Relaxed surfaces of C3Ti4Al2 (P-3m1)

Miller indices refer to the conventional cell with roughly a = 3.1 Å, c = 14.0 Å. A slab's termination, or an adsorbate's site, needn't be the most stable one. Unless it was free, the lattice is the bulk crystal's, which may come from another functional.

A (0001) slab (2 Al, 3 C and 4 Ti atoms), relaxed in RPBE:
9
Lattice="3.0927 0 0 -1.5464 2.6784 0 0 0 26.5982" pbc="T T F"
Al 1.546 0.893 7.39
Ti 0 0 9.664
C 0 1.786 10.741
Ti 1.546 0.893 12.091
C 0 0 13.299
Ti 0 1.786 14.507
C 1.546 0.893 15.858
Ti 0 0 16.934
Al 0 1.786 19.208

A (0001) slab with H added as an adsorbate (6 Al, 9 C, 1 H and 12 Ti atoms), relaxed in RPBE with the first 18 atoms held:
28
Lattice="0 5.3568 0 -4.6391 2.6784 0 0 0 26.5982" pbc="T T F"
Al -1.546 0.893 6.14
Al -3.093 3.571 6.14
Al 0 3.571 6.14
Ti 0 0 8.414
Ti -1.546 2.678 8.414
Ti -3.093 5.357 8.414
C -3.093 1.786 9.491
C 0 1.786 9.491
C -1.546 4.464 9.491
Ti -1.546 0.893 10.841
Ti -3.093 3.571 10.841
Ti 0 3.571 10.841
C 0 0 12.049
C -1.546 2.678 12.049
C -3.093 5.357 12.049
Ti -3.093 1.786 13.257
Ti 0 1.786 13.257
Ti -1.546 4.464 13.257
C -3.088 3.569 14.611
C 0 3.576 14.61
C -1.551 6.248 14.611
Ti 0 0.01 15.692
Ti -1.537 2.674 15.692
Ti -3.102 5.352 15.692
Al -3.092 1.788 17.872
Al -1.547 4.467 17.872
Al 0 1.784 18.051
H 0 1.787 19.665

A (0001) slab with H added as an adsorbate (6 Al, 9 C, 1 H and 12 Ti atoms), relaxed in RPBE with the first 18 atoms held:
28
Lattice="0 5.3568 0 -4.6391 2.6784 0 0 0 26.5982" pbc="T T F"
Al -1.546 0.893 6.14
Al -3.093 3.571 6.14
Al 0 3.571 6.14
Ti 0 0 8.414
Ti -1.546 2.678 8.414
Ti -3.093 5.357 8.414
C -3.093 1.786 9.491
C 0 1.786 9.491
C -1.546 4.464 9.491
Ti -1.546 0.893 10.841
Ti -3.093 3.571 10.841
Ti 0 3.571 10.841
C 0 0 12.049
C -1.546 2.678 12.049
C -3.093 5.357 12.049
Ti -3.093 1.786 13.257
Ti 0 1.786 13.257
Ti -1.546 4.464 13.257
C -1.534 0.886 14.6
C -3.105 3.564 14.6
C 0 3.585 14.6
Ti -1.546 2.678 15.645
Ti -3.093 5.357 15.645
Ti 0 0 15.782
Al -2.861 1.652 17.909
Al 0 2.053 17.909
Al -1.778 4.33 17.909
H 0 0 17.959
